Relaxed point defects in KPrTiO4 (P-421m)

Each is one defect in a periodic cell, named by the atoms that it adds and removes. Nearby atoms may have rearranged, and its site needn't be the most stable one. Unless it was free, the lattice is the bulk crystal's, which may come from another functional.

O in place of one K atom (K15O65Pr16Ti16, charge +3), loosely relaxed in r2SCAN:
112
Lattice="10.8129 0 0 0 10.8129 0 0 0 13.4403" pbc="T T T"
K 9.284 1.189 1.196
K 3.912 1.382 1.233
K 6.819 4.072 1.24
K 9.477 6.618 1.23
K 3.979 6.694 1.153
K 1.368 9.528 1.238
K 6.768 9.474 1.191
O 0.638 3.355 1.419
O 6.658 1.406 1.493
O 4.135 4.004 1.499
O 1.289 6.845 1.5
O 6.721 6.778 1.458
O 4.073 9.439 1.459
O 9.514 9.372 1.49
O 0.952 2.021 1.709
O 10.122 3.675 1.704
Ti 6.711 1.356 3.23
Ti 4.051 4.071 3.215
Ti 1.357 6.764 3.216
Ti 6.741 6.763 3.193
Ti 9.458 9.42 3.227
Ti 4.054 9.455 3.194
O 2.667 0.048 3.479
O 8.147 5.376 3.477
O 2.752 5.466 3.611
O 2.705 8.132 3.646
O 8.097 8.101 3.649
O 8.068 10.777 3.558
O 10.792 0.031 3.669
O 8.135 2.688 3.663
O 5.418 5.417 3.652
O 5.407 8.118 3.677
O 5.391 10.808 3.657
Ti 1.341 1.39 3.778
O 2.714 2.731 3.794
O 5.404 2.711 3.754
Ti 9.49 4.053 3.783
O 0.018 5.427 3.803
O 0 8.117 3.755
O 0.006 2.718 4.217
Pr 9.268 1.168 5.335
Pr 4.129 1.288 5.302
Pr 6.686 4.119 5.286
Pr 4.077 6.794 5.278
Pr 9.379 6.846 5.302
Pr 1.415 9.395 5.29
Pr 6.746 9.449 5.267
Pr 1.548 4.254 5.367
O 1.554 1.123 5.685
O 9.215 4.262 5.685
O 6.845 6.679 5.743
O 3.968 9.556 5.742
O 6.808 1.206 5.772
O 4.028 4.243 5.818
O 1.536 6.742 5.819
O 9.311 9.514 5.773
O 4.186 1.44 7.614
O 9.543 1.432 7.606
O 1.21 3.934 7.611
O 6.669 3.942 7.602
O 4.224 6.925 7.621
O 9.554 6.884 7.611
O 1.222 9.389 7.602
O 6.642 9.363 7.611
Pr 1.309 1.362 8.131
Pr 6.717 1.38 8.144
Pr 9.464 4.017 8.132
Pr 6.735 6.813 8.122
Pr 4.099 9.442 8.121
Pr 9.48 9.422 8.146
Pr 4.141 4.018 8.151
Pr 1.312 6.852 8.154
O 2.694 0.007 9.634
O 2.715 5.423 9.573
O 8.112 5.403 9.632
O 0.001 0.01 9.72
O 5.402 0.005 9.733
O 8.11 0.006 9.653
O 2.705 2.693 9.659
O 8.114 2.711 9.716
O 5.424 5.413 9.724
O 10.796 5.413 9.664
O 2.703 8.133 9.721
O 8.108 8.111 9.728
O 5.416 2.706 9.831
O 10.8 2.697 9.76
O 5.411 8.12 9.803
O 10.81 8.124 9.829
Ti 1.365 4.073 10.07
Ti 4.044 6.754 10.138
Ti 4.03 1.346 10.162
Ti 9.447 1.344 10.167
Ti 6.784 4.072 10.193
Ti 9.448 6.741 10.162
Ti 1.363 9.492 10.194
Ti 6.772 9.481 10.164
O 1.402 4.107 11.793
O 3.966 1.32 11.902
O 9.422 1.321 11.914
O 6.846 4.1 11.933
O 4.009 6.72 11.872
O 9.421 6.679 11.902
O 6.801 9.509 11.903
O 1.391 9.551 11.934
K 6.687 1.384 12.194
K 1.306 1.484 12.243
K 4.034 4.039 12.247
K 9.594 4.014 12.239
K 1.329 6.742 12.247
K 6.723 6.796 12.185
K 4.087 9.432 12.185
K 9.488 9.4 12.194

O in place of one K atom (K15O65Pr16Ti16, charge -1), loosely relaxed in r2SCAN:
112
Lattice="10.8129 0 0 0 10.8129 0 0 0 13.4403" pbc="T T T"
K 3.998 1.365 1.248
K 9.291 6.615 1.169
K 4.102 6.719 1.205
K 1.421 9.662 1.177
K 9.449 1.31 1.252
K 6.789 4.043 1.25
K 6.806 9.468 1.254
O 1.301 1.408 1.543
O 6.713 1.362 1.523
O 4.154 4.018 1.549
O 9.444 3.966 1.545
O 1.659 5.977 1.49
O 6.7 6.769 1.535
O 0.895 7.232 1.466
O 4.112 9.419 1.501
O 9.525 9.374 1.522
Ti 6.75 1.332 3.277
Ti 1.34 1.383 3.276
Ti 4.039 4.031 3.277
Ti 9.49 4.016 3.275
Ti 1.34 6.675 3.258
Ti 6.745 6.733 3.291
Ti 4.054 9.425 3.254
Ti 9.5 9.407 3.272
O 8.109 5.378 3.619
O 2.697 8.044 3.622
O 2.705 10.783 3.597
O 8.11 10.779 3.599
O 2.721 2.665 3.74
O 8.112 2.671 3.707
O 5.41 5.383 3.722
O 10.805 5.4 3.749
O 8.106 8.083 3.695
O 0.003 10.793 3.698
O 5.403 10.778 3.698
O 5.41 2.673 3.771
O 10.802 2.675 3.833
O 2.729 5.368 3.759
O 5.405 8.089 3.767
O 10.806 8.087 3.842
Pr 4.029 1.288 5.305
Pr 9.411 1.272 5.303
Pr 1.393 4.051 5.319
Pr 6.79 4.052 5.306
Pr 4.03 6.717 5.313
Pr 9.414 6.703 5.308
Pr 1.401 9.461 5.281
Pr 6.802 9.471 5.296
O 1.469 1.213 5.799
O 6.849 1.218 5.786
O 4.007 4.084 5.828
O 9.335 4.141 5.806
O 1.457 6.668 5.779
O 6.845 6.65 5.788
O 3.943 9.497 5.773
O 9.326 9.558 5.796
O 4.198 1.375 7.645
O 9.541 1.404 7.642
O 1.229 3.905 7.641
O 6.675 3.912 7.649
O 9.551 6.869 7.642
O 1.227 9.348 7.627
O 6.649 9.359 7.644
O 4.191 6.853 7.65
Pr 1.308 1.346 8.113
Pr 6.728 1.352 8.126
Pr 4.119 3.978 8.128
Pr 9.474 3.972 8.116
Pr 1.31 6.799 8.106
Pr 6.725 6.784 8.121
Pr 4.105 9.406 8.116
Pr 9.491 9.404 8.119
O 2.711 5.394 9.583
O 8.104 5.379 9.643
O 2.707 10.784 9.644
O 2.714 2.666 9.684
O 8.108 2.668 9.75
O 5.418 5.381 9.732
O 10.803 5.39 9.671
O 2.706 8.096 9.71
O 8.108 8.085 9.733
O 8.111 10.783 9.667
O 10.811 10.783 9.734
O 5.414 2.672 9.83
O 10.803 2.664 9.802
O 0.002 8.09 9.826
O 5.411 8.089 9.827
O 5.411 10.784 9.759
Ti 1.363 4.043 10.064
Ti 4.039 6.722 10.127
Ti 9.456 6.718 10.133
Ti 4.042 1.319 10.153
Ti 9.457 1.315 10.169
Ti 6.774 4.033 10.172
Ti 1.364 9.449 10.16
Ti 6.774 9.445 10.167
O 1.404 4.087 11.791
O 3.997 1.294 11.905
O 9.428 1.278 11.921
O 6.81 4.076 11.923
O 4.002 6.694 11.879
O 9.414 6.671 11.883
O 1.409 9.496 11.907
O 6.813 9.47 11.922
K 6.726 1.362 12.202
K 6.719 6.755 12.167
K 4.091 9.413 12.183
K 9.514 9.388 12.211
K 1.322 1.464 12.265
K 3.997 4.017 12.299
K 9.588 3.994 12.282
K 1.319 6.692 12.271

O in place of one K atom (K15O65Pr16Ti16, charge +2, atomic moments summing to 0.9 μB), loosely relaxed in r2SCAN:
112
Lattice="10.8129 0 0 0 10.8129 0 0 0 13.4403" pbc="T T T"
K 9.289 1.191 1.213
K 3.914 1.373 1.237
K 6.815 4.076 1.249
K 9.47 6.623 1.236
K 3.973 6.687 1.165
K 1.368 9.524 1.247
K 6.761 9.47 1.199
O 0.66 3.377 1.377
O 6.66 1.409 1.489
O 4.139 3.995 1.499
O 6.718 6.78 1.468
O 1.279 6.856 1.499
O 4.072 9.434 1.468
O 9.513 9.373 1.488
O 0.976 2.068 1.633
O 10.167 3.698 1.63
Ti 6.715 1.358 3.231
Ti 4.046 4.069 3.216
Ti 1.355 6.761 3.216
Ti 6.739 6.761 3.206
Ti 9.459 9.425 3.229
Ti 4.05 9.452 3.207
O 2.667 0.049 3.48
O 8.147 5.376 3.48
O 5.413 5.411 3.647
O 2.747 5.461 3.598
O 2.7 8.127 3.644
O 8.1 8.102 3.648
O 8.071 10.781 3.551
O 10.794 0.04 3.661
O 8.142 2.691 3.66
O 5.406 8.117 3.69
O 5.393 10.81 3.652
Ti 1.353 1.379 3.818
O 2.715 2.72 3.798
O 5.406 2.71 3.751
Ti 9.479 4.065 3.82
O 0.007 5.429 3.801
O 10.811 8.118 3.753
O 0.009 2.721 4.196
Pr 9.273 1.171 5.331
Pr 4.149 1.283 5.317
Pr 6.665 4.122 5.306
Pr 4.07 6.784 5.286
Pr 9.381 6.862 5.318
Pr 1.413 9.376 5.308
Pr 6.748 9.455 5.267
Pr 1.547 4.259 5.365
O 1.552 1.111 5.688
O 9.208 4.261 5.689
O 6.851 6.668 5.734
O 3.959 9.563 5.735
O 6.81 1.22 5.762
O 4.03 4.235 5.812
O 1.524 6.743 5.812
O 9.325 9.518 5.763
O 4.195 1.441 7.619
O 9.545 1.435 7.601
O 1.201 3.921 7.608
O 6.667 3.94 7.615
O 4.219 6.922 7.62
O 9.548 6.896 7.618
O 1.224 9.382 7.616
O 6.648 9.363 7.608
Pr 1.304 1.363 8.138
Pr 6.717 1.382 8.147
Pr 9.467 4.014 8.139
Pr 6.72 6.818 8.125
Pr 4.109 9.427 8.125
Pr 9.485 9.425 8.148
Pr 4.141 4.021 8.155
Pr 1.312 6.849 8.155
O 2.695 0.007 9.634
O 2.713 5.422 9.577
O 8.111 5.404 9.636
O 0.001 0.012 9.728
O 5.403 0.003 9.735
O 8.108 0.004 9.656
O 2.702 2.691 9.665
O 8.116 2.71 9.725
O 5.424 5.412 9.731
O 10.795 5.411 9.67
O 2.703 8.132 9.728
O 8.107 8.112 9.733
O 5.417 2.705 9.837
O 10.798 2.694 9.771
O 5.412 8.12 9.824
O 10.809 8.125 9.836
Ti 1.368 4.077 10.072
Ti 4.049 6.758 10.141
Ti 4.038 1.344 10.156
Ti 9.442 1.339 10.172
Ti 6.776 4.074 10.191
Ti 9.447 6.748 10.156
Ti 1.365 9.485 10.19
Ti 6.765 9.474 10.173
O 1.397 4.102 11.796
O 3.972 1.315 11.9
O 9.422 1.32 11.922
O 6.839 4.102 11.936
O 4.004 6.715 11.88
O 9.417 6.685 11.901
O 1.395 9.544 11.934
O 6.804 9.512 11.916
K 6.691 1.385 12.184
K 1.313 1.465 12.173
K 4.024 4.036 12.242
K 9.574 4.023 12.171
K 1.327 6.732 12.243
K 6.719 6.793 12.184
K 4.086 9.429 12.184
K 9.491 9.404 12.184

O in place of one K atom (K15O65Pr16Ti16, charge -2, atomic moments summing to 0.8 μB), loosely relaxed in r2SCAN:
112
Lattice="10.8129 0 0 0 10.8129 0 0 0 13.4403" pbc="T T T"
O 1.454 4.217 0.335
K 3.935 1.38 1.242
K 6.81 4.081 1.224
K 3.878 6.584 1.199
K 9.497 6.63 1.237
K 1.374 9.528 1.219
K 9.452 1.342 1.267
K 6.779 9.484 1.272
O 6.687 1.4 1.529
O 6.685 6.784 1.498
O 4.076 9.386 1.499
O 9.505 9.387 1.53
O 1.274 1.282 1.592
O 4.267 3.974 1.6
O 9.377 3.971 1.588
O 1.273 6.998 1.605
Ti 6.728 6.753 3.25
Ti 1.331 1.377 3.306
Ti 6.729 1.36 3.282
Ti 4.042 4.038 3.3
Ti 9.48 4.036 3.3
Ti 1.331 6.758 3.302
Ti 4.044 9.433 3.251
Ti 9.465 9.434 3.281
O 2.717 5.428 3.634
O 8.087 5.412 3.617
O 2.706 10.796 3.618
O 8.091 10.797 3.588
O 8.09 2.686 3.74
O 5.408 5.413 3.733
O 10.784 5.423 3.744
O 2.706 8.118 3.747
O 8.089 8.103 3.684
O 5.396 10.796 3.677
O 10.791 10.798 3.733
O 2.712 2.683 3.757
O 5.406 2.684 3.839
O 5.4 8.107 3.759
O 10.789 8.116 3.849
O 10.791 2.688 3.86
Pr 4.032 1.273 5.307
Pr 9.381 1.276 5.302
Pr 1.39 4.104 5.29
Pr 6.79 4.096 5.292
Pr 4.036 6.743 5.31
Pr 9.375 6.739 5.309
Pr 1.388 9.503 5.294
Pr 6.775 9.484 5.306
O 1.476 1.181 5.802
O 6.853 1.178 5.794
O 3.964 4.188 5.809
O 9.296 4.198 5.8
O 1.467 6.658 5.812
O 6.846 6.68 5.809
O 3.984 9.566 5.808
O 9.287 9.574 5.795
O 4.253 1.39 7.633
O 9.49 1.392 7.633
O 1.145 3.849 7.584
O 6.686 3.9 7.624
O 4.255 6.968 7.634
O 9.489 6.964 7.634
O 1.191 9.393 7.624
O 6.682 9.394 7.672
Pr 1.272 1.324 8.11
Pr 6.744 1.346 8.138
Pr 4.184 3.978 8.095
Pr 9.424 3.979 8.106
Pr 6.738 6.835 8.137
Pr 1.271 6.899 8.099
Pr 4.119 9.446 8.137
Pr 9.445 9.451 8.139
O 2.731 5.44 9.394
O 2.731 2.675 9.568
O 8.096 5.405 9.649
O 10.776 5.44 9.565
O 2.696 10.806 9.648
O 8.102 0 9.735
O 5.417 5.402 9.71
O 2.691 8.127 9.716
O 5.421 2.692 9.843
O 8.097 2.692 9.768
O 10.779 2.679 9.758
Ti 1.367 4.078 9.848
O 8.097 8.116 9.785
O 10.794 8.132 9.845
O 5.405 10.808 9.783
O 10.792 10.806 9.761
O 5.407 8.116 9.857
Ti 4.029 1.351 10.149
Ti 4.028 6.74 10.098
Ti 9.452 6.741 10.147
Ti 9.459 1.357 10.211
Ti 6.772 4.061 10.204
Ti 1.349 9.485 10.202
Ti 6.764 9.475 10.215
O 1.464 4.177 11.526
O 3.972 6.68 11.845
O 3.969 1.327 11.898
O 6.803 4.11 11.946
O 9.428 6.68 11.896
O 1.394 9.527 11.943
O 9.437 1.331 11.961
O 6.791 9.505 11.969
K 6.711 1.406 12.215
K 6.707 6.779 12.201
K 4.061 9.417 12.199
K 9.507 9.419 12.215
K 1.329 1.711 12.427
K 3.878 4.031 12.415
K 9.798 4.041 12.418
K 1.318 6.604 12.409

O in place of one Pr atom (K16O65Pr15Ti16, charge +1, atomic moments summing to 1.7 μB), loosely relaxed in r2SCAN:
112
Lattice="10.8129 0 0 0 10.8129 0 0 0 13.4403" pbc="T T T"
K 3.996 1.341 1.225
K 9.387 1.337 1.236
K 9.395 6.73 1.232
K 3.997 6.752 1.23
K 1.36 9.465 1.241
K 6.782 9.48 1.241
K 1.379 4.064 1.294
K 6.815 4.071 1.267
O 1.271 1.369 1.486
O 4.151 4.036 1.524
O 9.508 4.024 1.528
O 1.273 6.765 1.486
O 9.463 9.435 1.477
O 4.122 9.454 1.475
O 6.649 1.401 1.587
O 6.657 6.759 1.567
Ti 1.319 1.377 3.236
Ti 1.32 6.734 3.237
Ti 4.051 9.461 3.22
Ti 9.446 9.451 3.227
Ti 6.72 1.367 3.336
Ti 9.509 4.045 3.282
Ti 4.008 4.05 3.261
Ti 6.724 6.757 3.316
O 2.739 5.462 3.543
O 2.733 2.647 3.567
O 8.097 5.406 3.602
O 2.682 8.133 3.58
O 2.678 10.787 3.564
O 8.085 10.81 3.613
O 8.098 2.705 3.668
O 10.772 2.659 3.698
O 10.776 5.437 3.661
O 8.09 8.107 3.668
O 10.775 8.1 3.69
O 10.78 10.808 3.657
O 5.372 0.001 3.757
O 5.38 8.118 3.772
O 5.35 2.724 3.93
O 5.355 5.395 3.875
Pr 3.901 1.238 5.297
Pr 9.453 1.333 5.313
Pr 6.881 4.088 5.294
Pr 9.452 6.718 5.309
Pr 3.921 6.862 5.284
Pr 1.336 9.459 5.295
Pr 6.815 9.476 5.307
O 1.469 1.037 5.812
O 6.946 1.246 5.804
O 9.17 4.144 5.828
O 6.93 6.749 5.798
O 1.47 7.036 5.794
O 3.913 9.475 5.811
O 9.378 9.525 5.799
O 3.463 4.087 5.86
O 2.082 4.282 5.966
O 1.667 4.033 7.245
O 4.174 1.415 7.637
O 6.55 3.998 7.615
O 4.161 6.709 7.63
O 9.605 1.408 7.654
O 9.608 6.825 7.656
O 1.238 9.437 7.712
O 6.625 9.409 7.666
Pr 1.346 1.235 8.098
Pr 6.712 1.355 8.104
Pr 9.414 4.03 8.1
Pr 6.716 6.784 8.108
Pr 1.35 6.874 8.103
Pr 4.102 9.448 8.141
Pr 9.496 9.433 8.124
Pr 4.168 4.039 8.279
O 0.05 5.359 9.614
O 8.11 5.39 9.63
O 8.12 0.008 9.654
O 0.055 2.737 9.654
O 2.694 2.72 9.683
O 8.106 2.711 9.675
O 2.697 5.385 9.684
O 2.723 8.108 9.709
O 8.122 8.095 9.705
O 2.722 10.804 9.691
O 5.407 0.008 9.767
O 5.424 5.406 9.827
O 0.02 8.093 9.811
O 5.402 8.103 9.799
O 0.007 10.805 9.769
O 5.417 2.708 9.86
Ti 9.472 1.358 10.097
Ti 9.473 6.733 10.098
Ti 6.782 9.465 10.14
Ti 4.046 1.338 10.176
Ti 1.368 4.054 10.236
Ti 6.797 4.058 10.204
Ti 4.05 6.76 10.186
Ti 1.369 9.459 10.163
O 9.443 1.372 11.845
O 9.446 6.685 11.846
O 3.998 1.338 11.918
O 6.85 4.071 11.945
O 4.004 6.743 11.928
O 1.406 9.472 11.91
O 6.818 9.482 11.888
O 1.374 4.064 11.968
K 1.311 1.334 12.22
K 6.741 1.354 12.222
K 1.313 6.789 12.227
K 6.748 6.784 12.215
K 9.5 9.445 12.168
K 4.099 9.451 12.206
K 4.115 4.043 12.255
K 9.5 4.03 12.256

O in place of one Pr atom (K16O65Pr15Ti16, charge -1, atomic moments summing to 1.7 μB), loosely relaxed in r2SCAN:
112
Lattice="10.8129 0 0 0 10.8129 0 0 0 13.4403" pbc="T T T"
K 6.791 9.491 1.249
K 4.01 1.347 1.275
K 9.444 1.337 1.291
K 1.365 4.062 1.33
K 6.77 4.079 1.315
K 4.018 6.724 1.27
K 9.453 6.714 1.274
K 1.378 9.47 1.314
O 1.313 1.383 1.54
O 6.72 1.38 1.491
O 4.055 4.027 1.537
O 9.497 4.018 1.541
O 1.321 6.754 1.535
O 6.73 6.805 1.477
O 4.104 9.437 1.476
O 9.491 9.425 1.489
Ti 6.748 6.759 3.238
Ti 4.056 9.451 3.237
Ti 1.339 1.413 3.307
Ti 6.743 1.367 3.253
Ti 3.988 4.044 3.305
Ti 9.525 4.042 3.307
Ti 1.341 6.691 3.302
Ti 9.477 9.446 3.25
O 5.415 5.421 3.646
O 8.084 5.414 3.605
O 2.75 5.453 3.621
O 2.718 8.117 3.639
O 2.711 10.786 3.605
O 8.104 10.807 3.612
O 2.75 2.641 3.655
O 10.744 2.634 3.707
O 5.413 2.692 3.724
O 8.086 2.696 3.69
O 10.751 5.454 3.657
O 5.409 8.113 3.74
O 8.108 8.109 3.69
O 10.801 8.115 3.721
O 5.406 10.81 3.692
O 10.806 10.787 3.69
Pr 4.009 1.324 5.271
Pr 9.425 1.317 5.27
Pr 6.762 4.089 5.262
Pr 4.022 6.729 5.271
Pr 9.433 6.715 5.271
Pr 1.39 9.46 5.26
Pr 6.782 9.481 5.279
O 1.473 1.024 5.8
O 6.85 1.229 5.804
O 4.302 4.144 5.775
O 9.143 4.178 5.799
O 6.825 6.717 5.808
O 1.443 7.011 5.776
O 4.013 9.524 5.807
O 9.343 9.553 5.804
O 1.879 4.582 6.829
O 1 3.7 7.186
O 9.532 1.414 7.647
O 4.188 1.402 7.65
O 6.719 3.955 7.689
O 4.156 6.85 7.657
O 9.523 6.883 7.651
O 1.242 9.423 7.689
O 6.68 9.391 7.681
Pr 1.304 1.209 8.073
Pr 6.725 1.356 8.107
Pr 4.21 4.038 8.083
Pr 9.321 4.003 8.072
Pr 6.737 6.823 8.111
Pr 1.339 6.913 8.082
Pr 4.115 9.435 8.111
Pr 9.462 9.422 8.108
O 2.66 2.725 9.553
O 0.025 5.359 9.554
O 2.682 5.381 9.571
O 8.113 0.002 9.678
O 0.017 2.716 9.688
O 5.421 5.41 9.731
O 8.105 5.401 9.677
O 2.707 8.12 9.73
O 2.699 10.805 9.677
O 5.4 0.009 9.76
O 5.399 2.716 9.82
O 8.095 2.695 9.762
O 0.015 8.1 9.821
O 5.406 8.108 9.816
O 8.121 8.102 9.759
O 10.804 10.795 9.764
Ti 4.027 1.366 10.102
Ti 9.464 1.353 10.129
Ti 1.354 4.054 10.149
Ti 4.036 6.737 10.11
Ti 9.479 6.729 10.102
Ti 6.764 4.06 10.179
Ti 1.359 9.464 10.18
Ti 6.768 9.469 10.156
O 9.453 1.342 11.881
O 3.962 1.368 11.854
O 1.376 4.077 11.889
O 6.786 4.095 11.93
O 3.994 6.695 11.861
O 9.48 6.665 11.854
O 1.394 9.487 11.931
O 6.799 9.501 11.906
K 6.721 1.378 12.197
K 6.745 6.791 12.191
K 4.088 9.447 12.191
K 9.487 9.424 12.197
K 1.315 1.355 12.261
K 4.085 4.034 12.252
K 9.466 4.015 12.261
K 1.335 6.786 12.252

O in place of one Pr atom (K16O65Pr15Ti16, charge -3), loosely relaxed in r2SCAN:
112
Lattice="10.8129 0 0 0 10.8129 0 0 0 13.4403" pbc="T T T"
K 6.806 9.507 1.233
K 4.021 1.343 1.276
K 9.453 1.342 1.286
K 1.372 4.073 1.318
K 6.773 4.093 1.294
K 4.016 6.718 1.263
K 9.452 6.721 1.273
K 1.392 9.474 1.295
O 1.318 1.379 1.519
O 6.734 1.388 1.488
O 4.075 4.019 1.52
O 9.491 4.02 1.522
O 1.316 6.776 1.52
O 6.733 6.836 1.468
O 4.134 9.435 1.467
O 9.499 9.433 1.487
Ti 6.748 6.766 3.234
Ti 4.066 9.45 3.233
Ti 1.347 1.414 3.292
Ti 6.753 1.375 3.254
Ti 9.524 4.048 3.295
Ti 4.008 4.05 3.298
Ti 1.348 6.708 3.297
Ti 9.485 9.453 3.254
O 8.116 0.004 3.613
O 2.759 2.644 3.617
O 2.746 5.448 3.564
O 5.427 5.432 3.587
O 8.094 5.421 3.578
O 10.755 5.461 3.62
O 2.73 8.129 3.584
O 2.718 10.793 3.578
O 5.418 0.002 3.685
O 10.748 2.636 3.669
O 5.42 2.687 3.708
O 8.096 2.699 3.684
O 8.113 8.119 3.688
O 10.798 8.121 3.71
O 0 10.795 3.68
O 5.411 8.112 3.77
Pr 3.978 1.339 5.266
Pr 9.45 1.343 5.278
Pr 6.772 4.103 5.273
Pr 3.967 6.669 5.271
Pr 9.446 6.681 5.268
Pr 1.405 9.467 5.274
Pr 6.787 9.489 5.283
O 4.395 4.207 5.737
O 1.516 7.1 5.734
O 1.467 1.067 5.786
O 6.851 1.234 5.797
O 9.187 4.175 5.795
O 6.878 6.685 5.788
O 3.987 9.585 5.789
O 9.351 9.566 5.793
O 1.856 4.617 7.039
O 9.556 1.437 7.638
O 4.108 1.482 7.625
O 9.595 6.835 7.622
O 4.169 6.873 7.639
O 6.642 9.349 7.638
O 6.72 3.931 7.69
O 1.227 9.432 7.692
O 1.084 3.743 7.931
Pr 4.055 4.03 8.011
Pr 1.332 6.793 8.02
Pr 1.322 1.283 8.073
Pr 6.717 1.402 8.104
Pr 9.413 4.01 8.075
Pr 6.711 6.8 8.091
Pr 4.095 9.41 8.094
Pr 9.502 9.42 8.101
O 8.103 10.805 9.626
O 2.674 5.377 9.66
O 5.381 5.392 9.683
O 8.083 5.414 9.652
O 10.781 5.388 9.745
O 2.696 8.089 9.695
O 8.107 8.104 9.7
O 2.714 10.782 9.665
O 5.404 10.806 9.696
O 2.689 2.666 9.784
O 5.395 2.685 9.816
O 8.1 2.69 9.75
O 10.788 2.671 9.841
O 5.398 8.097 9.822
O 10.799 8.1 9.82
O 10.8 10.796 9.757
Ti 4.029 1.347 10.146
Ti 6.737 4.053 10.111
Ti 4.018 6.719 10.111
Ti 9.46 6.729 10.133
Ti 1.354 9.442 10.127
Ti 6.762 9.462 10.113
Ti 9.447 1.334 10.153
Ti 1.335 4.038 10.157
O 4.021 1.286 11.906
O 9.403 1.289 11.913
O 1.357 4.073 11.927
O 6.765 4.102 11.876
O 3.999 6.695 11.872
O 9.405 6.711 11.894
O 1.398 9.472 11.89
O 6.804 9.505 11.873
K 1.32 1.359 12.202
K 6.72 1.388 12.188
K 4.052 4.01 12.193
K 9.459 4.018 12.201
K 1.311 6.761 12.195
K 6.716 6.785 12.164
K 4.083 9.412 12.167
K 9.497 9.416 12.187

O in place of one Pr atom (K16O65Pr15Ti16, charge -5), loosely relaxed in r2SCAN:
112
Lattice="10.8129 0 0 0 10.8129 0 0 0 13.4403" pbc="T T T"
K 4 1.313 1.291
K 9.449 1.307 1.269
K 1.341 4.043 1.321
K 6.73 4.077 1.291
K 4.002 6.707 1.318
K 9.475 6.714 1.304
K 1.332 9.412 1.332
K 6.723 9.469 1.253
O 6.739 1.382 1.402
O 1.316 1.313 1.517
O 4.015 4.03 1.52
O 9.449 3.977 1.454
O 6.719 6.803 1.478
O 4.021 9.371 1.537
O 9.426 9.425 1.469
O 1.368 6.751 1.609
Ti 6.731 1.359 3.171
Ti 9.488 4.007 3.229
Ti 9.453 9.434 3.247
Ti 1.326 1.358 3.3
Ti 3.976 4.027 3.306
Ti 6.729 6.732 3.252
Ti 4.024 9.431 3.317
Ti 1.319 6.659 3.409
O 5.414 0.013 3.505
O 10.696 5.413 3.497
O 8.083 0.008 3.601
O 2.738 2.604 3.571
O 10.736 2.622 3.635
O 8.077 2.679 3.636
O 5.415 5.374 3.583
O 8.061 5.369 3.567
O 10.777 8.14 3.615
O 2.669 10.74 3.645
O 5.412 2.676 3.65
O 2.74 5.419 3.697
O 8.084 8.092 3.692
O 10.763 10.794 3.657
O 2.72 8.078 3.81
O 5.399 8.083 3.762
Pr 9.437 1.349 5.261
Pr 3.998 1.372 5.287
Pr 6.738 4.029 5.28
Pr 9.418 6.616 5.265
Pr 6.764 9.537 5.269
Pr 4.089 6.635 5.378
Pr 1.308 9.376 5.392
O 0.876 6.788 5.628
O 4.423 9.872 5.71
O 1.469 1.047 5.793
O 6.87 1.297 5.798
O 4.295 4.021 5.753
O 9.131 4.102 5.805
O 6.735 6.619 5.773
O 9.362 9.562 5.775
O 2.789 8.062 6.723
O 9.552 1.441 7.628
O 4.174 1.406 7.668
O 6.665 3.947 7.72
O 4.436 6.328 7.733
O 9.433 6.741 7.663
O 6.727 9.376 7.65
O 0.948 9.656 7.768
O 1.165 3.992 7.91
Pr 1.281 6.728 7.934
Pr 4.094 9.451 7.987
Pr 1.238 1.364 8.064
Pr 6.713 1.382 8.125
Pr 4.13 3.993 8.089
Pr 9.524 4.004 8.085
Pr 6.758 6.672 8.116
Pr 9.428 9.44 8.106
O 2.687 8.072 9.598
O 2.687 10.783 9.611
O 2.694 2.654 9.731
O 8.098 2.664 9.738
O 2.703 5.386 9.675
O 8.118 5.35 9.734
O 5.381 8.089 9.71
O 10.788 8.057 9.737
O 8.075 10.796 9.687
O 5.399 2.669 9.849
O 10.776 5.392 9.839
O 8.087 8.077 9.774
O 5.406 10.803 9.766
O 10.765 2.656 9.903
O 5.441 5.359 9.936
O 10.747 10.802 9.878
Ti 1.33 9.424 10.038
Ti 4.012 1.314 10.123
Ti 1.344 4.041 10.077
Ti 4.028 6.714 10.085
Ti 6.728 9.429 10.123
Ti 9.434 1.327 10.22
Ti 6.767 4.018 10.208
Ti 9.453 6.719 10.168
O 1.382 9.415 11.818
O 3.968 1.275 11.894
O 1.399 4.049 11.881
O 9.421 6.74 11.939
O 3.982 6.759 11.861
O 6.737 9.433 11.892
O 9.355 1.303 11.982
O 6.822 4.005 11.975
K 1.296 1.333 12.165
K 6.679 1.317 12.159
K 4.052 4.026 12.167
K 9.516 4.023 12.186
K 1.322 6.725 12.185
K 6.71 6.732 12.169
K 4.025 9.411 12.172
K 9.472 9.421 12.16
